Relaxed structures from a DFT study of these cases:
- an O vacancy with added 2 H near the interface of amorphous Al2O3 on amorphous InGa3Zn2O8
- an O vacancy near the interface of amorphous Al2O3 on amorphous InGa3Zn2O8

They can include metastable forms and reference structures, such as a clean host or a free molecule. Learned potentials proposed many of the starting structures, and made any amorphous part.

A periodic cell (Al52Ga30H2In10O157Zn20, charge +4), relaxed in r2SCAN:
271
Lattice="11 0 0 0 11 0 0 0 25.3497" pbc="T T T"
O 7.824 9.409 0.022
H 4.732 9.598 0.157
O 0.222 10.006 0.203
Ga 8.421 3.818 0.295
In 2.378 3.829 0.399
Zn 7.558 0.328 0.645
Zn 3.656 0.706 0.648
Ga 9.516 9.091 0.84
Ga 5.41 4.776 1.006
O 9.017 5.391 1.131
O 3.643 5.54 1.121
O 5.746 2.964 1.211
In 10.977 6.202 1.217
Ga 3.111 7.89 1.173
O 1.309 7.892 1.279
O 3.312 9.899 1.524
O 3.026 2.273 1.649
O 8.997 2.753 1.691
O 0.327 0.979 1.788
Zn 10.915 2.877 1.796
Zn 1.367 10.187 1.929
O 8.924 10.535 2.045
O 6.195 0.22 2.079
H 3.524 5.648 2.081
O 0.906 4.469 2.236
O 9.774 7.794 2.256
Ga 5.98 1.912 2.683
O 5.803 5.394 2.72
Zn 8.331 6.368 2.72
O 4.098 7.795 2.666
O 7.124 7.882 2.824
Ga 10.136 0.355 3.219
Ga 2.809 1.952 3.436
Zn 8.649 3.563 3.376
Ga 3.868 9.66 3.392
In 7.269 9.879 3.36
Ga 5.616 7.137 3.464
O 0.298 9.861 3.591
O 2.746 0.165 3.77
O 4.609 2.421 3.901
O 0.914 6.728 3.876
Ga 10.675 8.087 3.858
O 7.218 2.33 3.951
Ga 1.268 4.81 4.028
Zn 4.737 4.485 4.076
O 9.918 1.879 4.298
O 8.551 5.201 4.271
O 5.441 9.694 4.34
O 1.749 2.914 4.515
O 3.052 5.251 4.666
O 8.651 10.627 4.809
O 3.037 8.849 5.005
Zn 1.648 10.275 5.075
Zn 2.346 7.07 5.234
Ga 8.226 1.43 5.258
O 5.306 7.123 5.261
O 9.869 7.955 5.481
Ga 5.434 2.317 5.633
O 5.845 4.145 5.673
O 0.427 4.67 5.719
Zn 10.575 2.922 5.915
Ga 4.774 8.826 5.977
O 6.607 1.015 6.155
In 7.737 4.948 6.224
O 8.653 2.809 6.526
In 2.338 3.805 6.506
Zn 4.75 5.801 6.531
Zn 10.623 6.334 6.451
In 9.003 9.467 6.633
O 0.582 10.305 6.614
O 3.942 2.37 6.722
O 1.391 7.142 7.008
O 4.513 10.415 6.962
O 6.953 9.056 7.076
O 0.88 2.45 7.414
O 9.174 5.662 7.454
Ga 6.282 10.731 7.563
Zn 1.465 0.591 7.721
O 3.389 5.135 7.659
O 6.287 5.853 7.727
Ga 0.851 8.746 7.663
O 4.229 7.982 7.783
O 8.696 0.104 8.088
O 10.111 8.667 8.303
Ga 4.363 1.908 8.447
In 8.008 2.183 8.52
Ga 3.815 9.749 8.618
O 6.07 1.235 8.716
Zn 2.885 6.687 8.729
In 6.17 7.759 8.776
O 3.089 0.685 8.863
O 2.007 9.403 8.881
Ga 0.382 2.704 9.225
Ga 5.597 4.771 9.15
O 7.218 3.953 9.332
Zn 8.856 5.077 9.259
O 9.662 3.162 9.511
O 5.558 9.774 9.452
O 0.231 0.815 9.63
O 4.456 3.321 9.612
O 1.613 3.942 9.798
Ga 9.546 10.931 9.784
Ga 9.521 7.88 9.852
O 4.864 6.268 9.987
O 7.788 7.323 9.956
O 10.091 6.215 10.323
Zn 1.87 10.996 10.344
O 8.183 1.003 10.547
O 2.073 6.933 10.54
Zn 6.258 0.275 10.58
Ga 3.068 3.35 10.823
O 9.84 9.448 10.901
In 0.761 5.391 11.165
O 3.027 9.796 11.263
O 2.42 1.747 11.479
In 9.107 2.603 11.655
Zn 7.876 6.324 11.733
Ga 4.471 6.343 11.802
Ga 2.204 8.287 11.835
O 10.988 3.512 11.983
O 3.533 4.666 12.039
O 5.29 1.047 12.055
O 8.258 4.491 12.175
O 6.105 6.91 12.409
Zn 3.644 0.18 12.495
O 10.27 1.077 12.782
Ga 1.047 1.576 12.77
Ga 9.876 9.11 12.78
O 3.476 7.457 12.939
O 8.518 7.859 12.926
O 0.647 8.321 12.949
O 0.648 5.628 13.275
Ga 6.177 1.875 13.406
O 1.935 0.068 13.455
Ga 6.764 8.261 13.529
O 8.027 2.122 13.623
O 5.996 3.692 13.645
Al 0.059 4.048 13.707
Zn 4.115 4.11 13.765
Al 7.823 4.105 13.844
O 6.586 10.056 13.765
O 1.282 2.83 14.07
Al 0.722 7.057 14.244
O 9.719 10.03 14.372
Ga 9.44 0.946 14.558
O 9.547 4.044 14.622
O 7.506 5.61 14.823
Al 3.745 7.496 14.773
O 4.217 5.706 14.99
O 3.353 9.297 15.049
O 5.534 1.38 15.123
O 5.777 7.632 15.076
Al 1.989 10.473 15.086
O 2.102 6.792 15.264
O 10.35 7.28 15.296
Al 6.501 10.865 15.302
O 3.312 3.41 15.49
Al 5.879 5.808 15.63
Al 8.803 6.489 15.732
Al 1.468 2.483 15.836
Al 2.567 5.107 15.839
O 8.097 0.371 15.921
O 10.543 1.89 15.896
Al 9.959 9.001 15.851
O 2.32 0.923 16.033
O 0.68 9.66 16.026
O 0.871 4.266 16.111
O 8.298 8.22 16.079
Al 4.819 2.704 16.179
Al 9.866 3.564 16.401
O 5.84 4.144 16.493
O 5.76 9.837 16.505
Al 6.614 8.243 16.71
Al 4.089 9.384 16.663
O 8.15 2.894 17.005
O 9.037 5.196 16.976
O 4.116 7.68 17.01
O 6.705 6.412 17.203
Al 7.346 4.441 17.393
Al 8.076 1.22 17.482
O 2.714 5.284 17.584
O 4.395 1.953 17.69
O 2.996 10.182 17.688
O 1.631 2.51 17.795
Al 1.195 9.626 17.75
Al 2.777 1.012 17.905
Al 2.902 6.965 18.045
O 10.406 3.471 18.228
Al 1.258 4.328 18.192
O 1.486 7.968 18.233
O 10.298 9.131 18.181
O 6.642 0.658 18.377
O 6.928 8.602 18.442
O 9.445 0.811 18.54
O 1.009 0.189 18.605
Al 0.023 1.801 18.572
O 0.252 5.752 18.618
Al 9.579 5.098 18.904
Al 7.344 6.9 18.923
Al 10.838 7.468 18.95
O 7.509 4.875 19.126
O 9.087 6.894 19.059
Al 5.227 1.627 19.252
Al 6.522 10.12 19.36
Al 9.563 10.239 19.392
O 3.49 0.935 19.709
O 3.519 6.751 19.695
O 2.012 4.209 20.033
O 4.994 9.339 19.95
O 5.983 3.013 20.207
O 0.599 1.873 20.275
O 6.144 6.64 20.278
O 8.038 9.976 20.311
Al 1.152 0.132 20.459
Al 4.759 7.708 20.507
Al 6.268 4.8 20.579
O 9.852 4.782 20.642
O 2.283 9.678 20.647
O 5.839 0.543 20.68
O 0.228 7.521 20.701
Al 3.919 10.527 20.722
Al 3.001 5.461 20.778
O 10.56 10.38 20.815
Al 1.46 3.006 21.228
Al 0.17 5.79 21.447
Al 6.711 1.914 21.521
O 4.484 4.814 21.549
Al 1.761 8.136 21.546
O 8.386 2.556 21.867
O 1.891 6.261 21.875
O 3.796 7.997 21.989
Al 8.965 4.301 22.09
O 7.264 4.984 22.125
Al 7.9 9.918 22.051
O 1.225 0.407 22.264
O 2.858 2.503 22.312
O 0.537 3.957 22.352
O 4.041 10.886 22.518
Al 10.804 10.292 22.615
Al 4.25 3.504 22.73
O 7.366 0.486 22.8
O 10.022 5.942 22.824
O 6.449 9.209 22.761
O 9.306 9.165 22.783
O 5.748 2.598 22.886
O 0.911 8.847 23.044
Al 2.656 0.863 23.071
Al 9.539 7.499 23.432
Al 5.602 10.785 23.392
Al 8.696 1.737 23.454
Al 6.796 5.782 23.625
Al 4.18 7.949 23.653
O 10.108 0.675 23.815
O 9.313 3.667 23.916
O 7.913 7.089 23.93
Al 0.071 4.098 24.007
O 5.499 6.897 24.105
Al 6.788 8.387 24.35
O 4.18 3.672 24.526
O 2.167 0.67 24.726
Al 5.824 2.531 24.736
O 2.809 7.987 24.694
O 5.112 9.299 24.662
O 5.21 0.847 24.791
Al 1.018 8.49 24.814
O 7.631 2.011 24.905
O 6.716 4.604 24.974
O 1.003 5.253 24.951
O 10.354 7.727 24.976
O 0.534 2.716 25.115
Al 0.416 0.861 25.187

A periodic cell (Al52Ga30H2In10O157Zn20, charge +4), relaxed in r2SCAN:
271
Lattice="11 0 0 0 11 0 0 0 25.3497" pbc="T T T"
O 7.639 9.232 0.237
O 0.108 10.007 0.179
Ga 8.458 3.828 0.308
In 2.441 3.84 0.411
Zn 7.395 0.276 0.599
Zn 3.642 0.706 0.651
Ga 3.245 8.284 0.935
Ga 9.473 9.087 0.853
Ga 5.503 4.795 1.032
O 3.756 5.448 1.047
O 9.087 5.409 1.149
O 5.776 2.974 1.199
In 0.075 6.255 1.25
O 1.382 8.03 1.255
O 3.18 10.058 1.635
O 3.023 2.253 1.667
O 9.045 2.775 1.704
H 7.133 8.249 1.731
O 0.333 0.967 1.799
Zn 10.967 2.89 1.773
H 3.593 5.907 1.887
Zn 1.218 10.046 1.906
O 8.892 10.546 2.077
O 6.147 0.259 2.157
O 0.952 4.479 2.236
O 9.774 7.806 2.28
O 4.117 7.852 2.474
Ga 5.987 1.981 2.696
O 5.9 5.512 2.721
Zn 8.403 6.286 2.745
O 7.153 7.981 2.685
Ga 10.146 0.403 3.207
Zn 8.719 3.552 3.404
Ga 5.553 7.266 3.422
Ga 3.832 9.694 3.407
Ga 2.838 1.966 3.457
In 7.272 10.072 3.468
O 0.293 9.895 3.65
O 0.882 6.73 3.836
O 7.257 2.342 3.948
O 4.627 2.532 3.892
Ga 10.663 8.111 3.893
O 2.918 0.237 4.006
Ga 1.29 4.802 4.026
Zn 4.783 4.592 4.062
O 9.925 1.905 4.321
O 8.566 5.197 4.312
O 5.47 9.464 4.259
O 1.759 2.926 4.523
O 3.062 5.271 4.689
O 8.681 10.663 4.88
O 3.043 8.807 4.968
Zn 1.679 10.299 5.111
Zn 2.298 7.058 5.221
O 5.351 7.072 5.221
Ga 8.233 1.467 5.297
O 9.815 7.948 5.486
Ga 5.418 2.351 5.626
O 5.858 4.165 5.678
O 0.43 4.683 5.715
Zn 10.574 2.946 5.946
Ga 4.753 8.751 5.981
O 6.562 0.987 6.074
In 7.73 4.955 6.266
In 2.338 3.815 6.51
Zn 4.742 5.793 6.538
Zn 10.604 6.334 6.46
O 8.646 2.81 6.569
O 0.585 10.277 6.636
O 3.944 2.386 6.728
In 9.039 9.48 6.687
O 4.506 10.37 6.909
O 1.372 7.134 6.976
O 6.976 9.066 7.076
O 0.879 2.462 7.432
O 9.187 5.638 7.484
Ga 6.26 10.731 7.515
Zn 1.432 0.594 7.734
O 3.39 5.132 7.681
O 6.28 5.871 7.734
Ga 0.867 8.719 7.688
O 4.238 7.951 7.76
O 8.746 0.117 8.113
O 10.13 8.63 8.327
Ga 4.362 1.91 8.449
In 8.024 2.178 8.575
Ga 3.817 9.739 8.592
O 6.077 1.227 8.674
O 3.099 0.658 8.825
Zn 2.919 6.649 8.806
In 6.184 7.769 8.782
O 2.03 9.363 8.896
Ga 5.591 4.774 9.156
Ga 0.394 2.708 9.25
O 7.215 3.963 9.311
Zn 8.861 5.078 9.299
O 5.55 9.776 9.426
O 0.254 0.812 9.637
O 9.677 3.168 9.558
O 4.46 3.314 9.619
O 1.609 3.951 9.831
Ga 9.562 10.943 9.826
Ga 9.531 7.882 9.892
O 4.847 6.271 9.992
O 7.793 7.333 9.964
Zn 1.904 10.98 10.34
O 10.076 6.212 10.38
Zn 6.26 0.268 10.566
O 8.183 1.015 10.56
O 2.047 6.912 10.566
Ga 3.071 3.344 10.838
O 9.849 9.453 10.925
In 0.737 5.367 11.234
O 3.051 9.77 11.259
O 2.427 1.721 11.443
In 9.149 2.608 11.708
Ga 4.482 6.337 11.822
Zn 7.899 6.326 11.751
Ga 2.204 8.277 11.848
O 5.297 1.037 12.043
O 3.556 4.654 12.047
O 0.014 3.505 12.089
O 8.237 4.48 12.159
O 6.118 6.915 12.402
Zn 3.66 0.157 12.497
Ga 1.042 1.545 12.733
O 10.272 1.013 12.763
Ga 9.888 9.124 12.817
O 3.485 7.454 12.945
O 8.53 7.865 12.937
O 0.65 8.323 12.965
O 0.683 5.632 13.319
O 1.946 0.033 13.429
Ga 6.189 1.859 13.399
Ga 6.773 8.259 13.535
O 8.038 2.099 13.62
O 6.007 3.675 13.646
Zn 4.125 4.082 13.772
Al 7.831 4.104 13.838
O 6.589 10.055 13.761
Al 0.172 4.049 13.888
O 1.373 2.737 14.035
Al 0.729 7.073 14.275
O 9.721 10.022 14.419
Ga 9.446 0.929 14.565
O 9.532 4.017 14.613
O 7.507 5.615 14.807
Al 3.758 7.5 14.778
O 4.214 5.699 14.979
O 5.535 1.371 15.116
O 5.772 7.625 15.072
O 3.379 9.303 15.05
Al 2.01 10.47 15.069
O 2.118 6.824 15.287
O 10.358 7.285 15.332
Al 6.501 10.857 15.301
O 3.327 3.405 15.501
Al 5.88 5.799 15.618
Al 8.801 6.494 15.725
Al 1.521 2.477 15.805
O 0.853 4.278 15.83
Al 2.555 5.109 15.805
O 8.088 0.375 15.925
O 10.554 1.887 15.893
Al 9.969 9.004 15.923
O 2.347 0.91 16.033
O 0.712 9.658 16.012
O 8.288 8.216 16.077
Al 4.833 2.694 16.18
Al 9.834 3.548 16.382
O 5.848 4.138 16.481
O 5.766 9.829 16.503
Al 6.61 8.232 16.709
Al 4.097 9.379 16.672
O 8.146 2.89 17.019
O 9.03 5.191 16.962
O 4.112 7.67 17.014
O 6.7 6.398 17.196
Al 7.342 4.444 17.392
Al 8.059 1.213 17.487
O 2.652 5.263 17.554
O 4.413 1.956 17.695
O 1.642 2.555 17.744
Al 1.228 9.645 17.728
O 3.019 10.187 17.703
Al 2.794 1.023 17.901
Al 2.874 6.948 18.02
O 10.272 9.145 18.11
O 10.436 3.491 18.185
O 1.48 7.986 18.216
Al 1.279 4.319 18.31
O 6.64 0.644 18.388
O 6.905 8.587 18.439
O 9.438 0.805 18.527
Al 0.014 1.798 18.515
O 1.017 0.211 18.566
O 0.256 5.765 18.582
Al 9.581 5.116 18.876
Al 7.335 6.892 18.92
Al 10.835 7.48 18.911
O 9.086 6.909 19.024
O 7.523 4.876 19.122
Al 5.236 1.625 19.27
Al 6.502 10.104 19.369
Al 9.528 10.224 19.373
O 3.478 0.959 19.707
O 3.493 6.715 19.669
O 4.967 9.328 19.939
O 1.995 4.214 20.061
O 0.586 1.898 20.219
O 6.013 2.989 20.219
O 6.121 6.62 20.258
O 8.018 9.926 20.309
Al 1.134 0.152 20.428
Al 4.732 7.69 20.464
Al 6.282 4.776 20.579
O 9.89 4.819 20.607
O 2.275 9.713 20.635
O 5.804 0.515 20.684
O 0.23 7.558 20.659
Al 3.932 10.555 20.722
Al 2.991 5.466 20.809
O 10.547 10.376 20.777
Al 1.405 3.004 21.245
Al 0.143 5.861 21.435
Al 6.769 1.862 21.549
O 4.47 4.784 21.548
Al 1.744 8.181 21.527
O 8.428 2.661 21.858
O 1.862 6.285 21.878
O 3.777 7.982 21.95
Al 9.008 4.355 22.075
O 7.286 5.005 22.098
Al 7.869 9.97 22.065
O 1.161 0.465 22.221
O 2.821 2.507 22.303
O 0.486 3.961 22.37
O 3.941 10.88 22.538
Al 10.756 10.33 22.591
O 7.591 0.574 22.664
Al 4.261 3.45 22.709
O 9.957 6.006 22.773
O 9.265 9.196 22.815
O 5.77 2.566 22.883
O 6.432 9.322 22.868
O 0.865 8.898 23.011
Al 2.575 0.882 23.059
Al 8.738 1.773 23.422
Al 9.46 7.525 23.447
Al 6.805 5.741 23.602
Al 4.089 7.778 23.624
Al 5.255 10.495 23.627
O 10.144 0.715 23.82
O 7.836 7.114 23.942
O 9.341 3.697 23.959
Al 0.102 4.065 24.048
O 5.431 6.742 24.003
Al 6.614 8.329 24.373
O 4.182 3.548 24.503
O 2.659 7.851 24.58
O 2.146 0.603 24.719
Al 5.836 2.476 24.713
O 4.904 9.056 24.713
Al 0.95 8.491 24.766
O 5.262 0.756 24.863
O 7.644 1.979 24.901
O 6.777 4.614 24.993
O 1.014 5.245 24.972
O 10.313 7.713 24.985
O 0.591 2.699 25.134
Al 0.404 0.851 25.195

A periodic cell (Al52Ga30H2In10O157Zn20, charge +4), relaxed in r2SCAN:
271
Lattice="11 0 0 0 11 0 0 0 25.3497" pbc="T T T"
O 7.795 9.408 0.033
H 4.561 9.537 0.146
O 0.237 9.969 0.208
Ga 8.392 3.794 0.272
In 2.435 3.897 0.383
Zn 7.499 0.328 0.625
Zn 3.656 0.808 0.635
Ga 9.508 9.105 0.831
Ga 5.398 4.835 1.036
O 8.95 5.377 1.138
O 3.676 5.491 1.073
O 5.75 3.014 1.211
In 10.917 6.19 1.216
Ga 3.077 7.249 1.162
O 1.341 7.811 1.308
O 3.312 10.126 1.522
O 9.067 2.745 1.636
O 2.998 2.349 1.664
Zn 10.997 2.873 1.728
O 0.37 0.971 1.751
Zn 1.417 10.051 1.866
O 8.928 10.54 2.041
O 6.23 0.288 2.124
O 0.841 4.502 2.274
O 9.759 7.793 2.255
O 4.13 7.919 2.485
Zn 8.206 6.415 2.572
Ga 5.991 1.983 2.69
O 5.906 5.477 2.727
O 7.132 7.939 2.885
Ga 10.191 0.377 3.131
Zn 8.757 3.481 3.341
Ga 3.851 9.738 3.269
Ga 2.813 1.988 3.44
Ga 5.55 7.245 3.4
In 7.264 9.934 3.391
O 0.323 9.87 3.553
Ga 10.677 8.113 3.847
O 2.822 0.249 3.911
O 7.25 2.409 3.948
O 4.615 2.529 3.89
O 0.884 6.718 3.903
Zn 4.736 4.595 4.025
Ga 1.293 4.812 4.043
O 9.937 1.876 4.254
O 8.618 5.184 4.272
O 5.393 9.713 4.297
O 1.756 2.948 4.546
H 9.495 5.461 4.581
O 3.053 5.256 4.804
O 2.97 8.861 4.916
O 8.637 10.636 4.853
Zn 1.637 10.326 5.064
Ga 8.234 1.44 5.236
Zn 2.299 7.104 5.228
O 5.21 7.197 5.188
O 9.895 7.945 5.486
Ga 5.412 2.391 5.616
O 5.845 4.21 5.659
O 0.384 4.692 5.718
Zn 10.626 2.889 5.898
Ga 4.638 8.869 5.898
O 6.581 1.07 6.11
O 8.712 2.758 6.523
In 2.368 3.833 6.544
Zn 4.684 5.915 6.457
In 7.626 4.801 6.578
Zn 10.65 6.366 6.557
O 0.578 10.287 6.621
In 9.046 9.482 6.655
O 3.963 2.403 6.756
O 4.472 10.421 6.94
O 1.436 7.113 7.055
O 7.008 9.117 7.139
O 0.891 2.475 7.436
Ga 6.238 10.754 7.442
O 9.201 5.643 7.496
Zn 1.435 0.593 7.741
O 6.198 6.033 7.669
Ga 0.868 8.735 7.677
O 3.544 5.085 7.768
O 4.166 8.011 7.75
O 8.835 0.122 8.108
O 10.128 8.571 8.286
Ga 4.384 1.887 8.469
In 8.026 2.107 8.525
Ga 3.793 9.751 8.624
O 6.077 1.154 8.702
O 7.107 3.979 8.755
Zn 2.912 6.712 8.773
In 6.152 7.82 8.794
O 3.086 0.681 8.851
Ga 5.375 4.808 8.939
O 1.979 9.429 8.901
Ga 0.345 2.731 9.241
Zn 8.825 5.079 9.315
O 5.475 9.727 9.522
O 9.609 3.189 9.552
O 0.234 0.855 9.67
O 4.491 3.274 9.667
O 1.597 3.944 9.819
Ga 9.567 10.944 9.836
O 7.79 7.271 9.926
Ga 9.52 7.859 9.861
O 4.83 6.28 9.973
Zn 1.885 0.011 10.354
O 10.064 6.197 10.395
O 2.027 6.927 10.543
Zn 6.241 0.226 10.578
O 8.171 1.005 10.557
Ga 3.061 3.332 10.834
O 9.836 9.432 10.903
In 0.747 5.37 11.223
O 3.017 9.781 11.265
O 2.425 1.723 11.471
In 9.143 2.583 11.71
Zn 7.873 6.325 11.736
Ga 4.471 6.33 11.793
Ga 2.19 8.277 11.834
O 3.524 4.659 12.038
O 5.289 1.022 12.054
O 10.99 3.511 12.073
O 8.171 4.449 12.107
O 6.101 6.912 12.398
Zn 3.651 0.147 12.506
Ga 1.039 1.533 12.746
O 10.267 1.01 12.764
Ga 9.876 9.103 12.794
O 3.473 7.448 12.928
O 8.512 7.855 12.925
O 0.638 8.313 12.955
O 0.693 5.622 13.31
O 1.934 0.025 13.444
Ga 6.176 1.853 13.401
Ga 6.758 8.255 13.529
O 8.027 2.098 13.616
O 5.987 3.668 13.656
Zn 4.106 4.091 13.759
Al 7.81 4.102 13.816
O 6.584 10.049 13.765
Al 0.154 4.046 13.865
O 1.356 2.744 14.034
Al 0.728 7.064 14.261
O 9.713 10.014 14.391
Ga 9.438 0.924 14.559
O 9.519 4.029 14.594
O 7.496 5.611 14.799
Al 3.75 7.494 14.755
O 4.207 5.699 14.977
O 5.533 1.368 15.122
O 5.766 7.624 15.072
O 3.369 9.291 15.051
Al 1.999 10.459 15.082
O 2.111 6.823 15.281
O 10.349 7.275 15.306
Al 6.497 10.854 15.304
O 3.315 3.408 15.498
Al 5.872 5.801 15.62
Al 8.795 6.485 15.716
Al 1.51 2.477 15.804
O 0.838 4.277 15.849
Al 2.546 5.112 15.807
O 8.092 0.367 15.92
O 10.543 1.89 15.879
Al 9.961 8.993 15.879
O 2.333 0.908 16.032
O 0.69 9.65 16.02
O 8.291 8.212 16.076
Al 4.826 2.7 16.171
Al 9.838 3.556 16.374
O 5.841 4.143 16.487
O 5.761 9.825 16.507
Al 6.612 8.232 16.713
Al 4.094 9.365 16.671
O 8.147 2.892 17.013
O 9.033 5.193 16.961
O 4.125 7.664 17.031
O 6.705 6.403 17.196
Al 7.341 4.445 17.391
Al 8.069 1.214 17.479
O 2.648 5.269 17.558
O 4.402 1.954 17.683
O 1.637 2.547 17.747
Al 1.207 9.627 17.741
O 3.004 10.174 17.69
Al 2.787 1.01 17.892
Al 2.887 6.95 18.035
O 10.432 3.486 18.189
O 1.481 7.968 18.227
O 10.291 9.137 18.16
Al 1.28 4.316 18.307
O 6.642 0.647 18.37
O 6.93 8.597 18.444
O 9.446 0.809 18.529
Al 0.021 1.798 18.527
O 1.02 0.204 18.576
O 0.257 5.751 18.632
Al 9.576 5.103 18.893
Al 7.343 6.896 18.923
Al 10.838 7.473 18.946
O 9.091 6.897 19.046
O 7.517 4.879 19.122
Al 5.235 1.624 19.246
Al 6.52 10.114 19.367
Al 9.554 10.237 19.388
O 3.494 0.936 19.694
O 3.509 6.731 19.686
O 2.023 4.198 20.046
O 4.991 9.331 19.952
O 0.596 1.886 20.232
O 5.999 3.008 20.194
O 6.135 6.634 20.271
O 8.037 9.969 20.318
Al 1.15 0.141 20.439
Al 4.746 7.7 20.501
Al 6.272 4.794 20.58
O 9.86 4.777 20.628
O 2.284 9.688 20.638
O 5.844 0.537 20.667
O 0.229 7.54 20.695
Al 3.925 10.533 20.717
Al 3.001 5.462 20.798
O 10.566 10.376 20.8
Al 1.439 2.992 21.234
Al 0.152 5.813 21.443
Al 6.733 1.901 21.514
O 4.487 4.804 21.539
Al 1.766 8.146 21.549
O 8.405 2.561 21.865
O 1.875 6.26 21.873
O 3.78 7.99 21.987
Al 8.975 4.31 22.091
O 7.269 4.991 22.119
Al 7.898 9.918 22.064
O 1.213 0.43 22.236
O 2.854 2.489 22.262
O 0.526 3.959 22.351
O 4.044 10.902 22.508
Al 10.815 10.288 22.61
Al 4.256 3.465 22.69
O 7.384 0.493 22.792
O 9.987 5.965 22.794
O 6.443 9.228 22.789
O 9.313 9.166 22.782
O 5.766 2.59 22.859
Al 2.649 0.866 23.049
O 0.941 8.86 23.057
Al 9.519 7.504 23.445
Al 5.58 10.78 23.421
Al 8.705 1.731 23.45
Al 6.788 5.786 23.618
Al 4.144 7.933 23.666
O 10.12 0.664 23.822
O 9.326 3.677 23.918
Al 0.089 4.064 24.016
O 7.897 7.099 23.957
O 5.493 6.904 24.086
Al 6.742 8.385 24.368
O 4.159 3.578 24.468
O 2.178 0.657 24.695
Al 5.815 2.568 24.72
O 2.794 7.849 24.722
O 5.03 9.297 24.662
O 5.257 0.86 24.811
Al 1.056 8.448 24.831
O 7.632 2.03 24.894
O 6.689 4.601 24.954
O 0.967 5.255 24.963
O 10.357 7.718 24.979
O 0.585 2.703 25.092
Al 0.448 0.842 25.182
